Crystal record: NaO3At (R3c)

NaO3At was modelled from KO3At (R3c; itself a constructed crystal) by replacing K by Na.

How was it computed?
Our DFT code relaxed the cell in HSE06, with our DFT code's soft PAW datasets, plane waves to 620 eV, Gaussian smearing of 0.02 eV, and energies, forces and stresses corrected to twice the k-points along each axis by r2SCAN's change. A copy was also relaxed with r2SCAN (our DFT code) and the machine-learned potential PET-MAD-S 1.6.

Computing times, on virtual CPUs of a shared Intel Xeon server
Method | k-points | One run
HSE06 (our DFT code) | 3×3×3 | 5.7 min on 1 CPU
r2SCAN (our DFT code) | 5×5×5 | 4.8 min on 1 CPU
TASK (VASP) | 5×5×5 | not given
PBEsol0 (our DFT code) | 3×3×3 | 3.1 min on 2 CPUs
PET-MAD-S 1.6 | n/a | 1.4 s on 1 CPU
One run is the wall time to compute the 10-atom cell from scratch, at fixed geometry with those k-points, plus any analysis of its bands, orbitals and charges, which differs between methods. Semilocal runs correct the energies, forces and stresses of HSE06 (our DFT code) and PBEsol0 (our DFT code) for a coarse k-mesh, and a single run's time leaves them out.

Spin-orbit coupling splits the 6p bands of At by 2 eV or more, so the gaps, masses and densities of states of a method without it are rough. The HSE06 k-mesh is coarse, which can put its gap about 0.05 eV off.

Where are the atoms?
The crystal is trigonal (R3c). Its primitive cell in extended XYZ format, in Å:
10
Lattice="2.8897 1.6684 5.2717 -2.8897 1.6684 5.2717 0 -3.3368 5.2717" pbc="T T T"
O 1.838 0.335 10.133
O -0.629 -1.759 10.133
O -1.209 1.425 10.133
O -2.26 -0.091 7.497
O 1.209 -1.912 7.497
O 1.051 2.003 7.497
Na 0 0 0.394
Na 0 0 8.301
At 0 0 11.818
At 0 0 3.911

What does the calculation predict?
Method | Band gap (eV) | Formation energy (eV/atom) | Volume per atom (Å³) | Bulk modulus (GPa)
HSE06 | 2.78 | −0.870 | 15.25 | n/a
r2SCAN | 1.95 | −1.009 | 15.01 | n/a
PET-MAD-S 1.6 | n/a | n/a | 15.46 | 46

In HSE06 the gap is direct. In VASP, PBEsol gives a band gap of 0.91 eV (while in our DFT code it gives 1.03 eV). Local-orbital LDA in the program CP2K disagrees on the band gap, giving 0.76 eV. PBEsol in our DFT code disagrees on the band gap, giving 1.03 eV.

What is known of its stability?
At 0 K, HSE06 finds no imaginary vibration at the zone centre.